Relaxed crystal structures

LiAlSeS (Cc), relaxed in HSE06:
{"group": "Cc", "cell": {"a": 8.096, "b": 8.102, "c": 6.571, "beta": 126.98}, "sites": [["Li", "4a", 0, 0.136, 0], ["Al", "4a", 0.0172, 0.381, 0.5], ["Se", "4a", 0.1491, 0.1352, 0.7496], ["S", "4a", 0.1232, 0.3915, 0.2502]]}

Li5AlS4 (P21/m), relaxed in HSE06:
{"group": "P2_1/m", "cell": {"a": 6.856, "b": 7.769, "c": 6.211, "beta": 90.74}, "sites": [["Al", "2e", 0.8262, 0.25, 0.3682], ["S", "2e", 0.8253, 0.25, 0.7321], ["S", "2e", 0.1325, 0.25, 0.2479], ["S", "4f", 0.6697, 0.0147, 0.2431], ["Li", "2e", 0.8349, 0.75, 0.3444], ["Li", "4f", 0.3341, 0.0153, 0.3538], ["Li", "2e", 0.5388, 0.25, -0.0145], ["Li", "2a", 0, 0, 0]]}

Na5AlS4 (P-42m), relaxed in HSE06:
{"group": "P-42m", "cell": {"a": 6.309, "c": 6.389}, "sites": [["Al", "1a", 0, 0, 0], ["Na", "2e", 0.5, 0, 0], ["Na", "2f", 0.5, 0, 0.5], ["Na", "1d", 0.5, 0.5, 0], ["S", "4n", 0.2104, 0.2104, 0.2103]]}

Na4LiAlS4 (I222), relaxed in HSE06:
{"group": "I222", "cell": {"a": 6.377, "b": 11.164, "c": 5.873}, "sites": [["Al", "2a", 0, 0, 0], ["Li", "2c", 0, 0, 0.5], ["S", "8k", 0.2087, 0.1096, 0.2291], ["Na", "8k", 0.1485, 0.3557, 0.2508]]}

K4NaAlS4 (I222), relaxed in HSE06:
{"group": "I222", "cell": {"a": 6.801, "b": 12.539, "c": 6.671}, "sites": [["Al", "2a", 0, 0, 0], ["Na", "2c", 0, 0, 0.5], ["S", "8k", 0.1911, 0.1034, 0.2025], ["K", "8k", 0.1559, 0.3528, 0.2543]]}

HgAl2S4 (I-4), relaxed in HSE06:
{"group": "I-4", "cell": {"a": 5.586, "c": 10.255}, "sites": [["Hg", "2a", 0, 0, 0], ["Al", "2b", 0, 0, 0.5], ["Al", "2c", 0, 0.5, 0.25], ["S", "8g", 0.2649, 0.2806, 0.1341]]}

K2InAlS4 (I-4), relaxed in r2SCAN:
{"group": "I-4", "cell": {"a": 7.037, "c": 8.701}, "sites": [["Al", "2a", 0, 0, 0], ["In", "2c", 0, 0.5, 0.25], ["K", "2b", 0, 0, 0.5], ["K", "2d", 0, 0.5, 0.75], ["S", "8g", 0.163, 0.2343, 0.1192]]}

NaAlSnS4 (I-4), relaxed in r2SCAN:
{"group": "I-4", "cell": {"a": 6.292, "c": 9.08}, "sites": [["Al", "2a", 0, 0, 0], ["Sn", "2c", 0, 0.5, 0.25], ["Na", "2b", 0, 0, 0.5], ["S", "8g", 0.205, 0.2273, 0.1297]]}

K2TlAlS4 (I-4), relaxed in r2SCAN:
{"group": "I-4", "cell": {"a": 7.115, "c": 8.682}, "sites": [["Al", "2a", 0, 0, 0], ["Tl", "2c", 0, 0.5, 0.25], ["K", "2b", 0, 0, 0.5], ["K", "2d", 0, 0.5, 0.75], ["S", "8g", 0.1677, 0.2289, 0.1166]]}

Na2TlAlS4 (I-4), relaxed in HSE06:
{"group": "I-4", "cell": {"a": 6.344, "c": 10.048}, "sites": [["Al", "2a", 0, 0, 0], ["Tl", "2c", 0, 0.5, 0.25], ["Na", "2b", 0, 0, 0.5], ["Na", "2d", 0, 0.5, 0.75], ["S", "8g", 0.2012, 0.2305, 0.1147]]}

Li2TlAlS4 (I-4), relaxed in HSE06:
{"group": "I-4", "cell": {"a": 5.652, "c": 10.835}, "sites": [["Al", "2a", 0, 0, 0], ["Tl", "2c", 0, 0.5, 0.25], ["Li", "2b", 0, 0, 0.5], ["Li", "2d", 0, 0.5, 0.75], ["S", "8g", 0.2436, 0.2271, 0.1155]]}
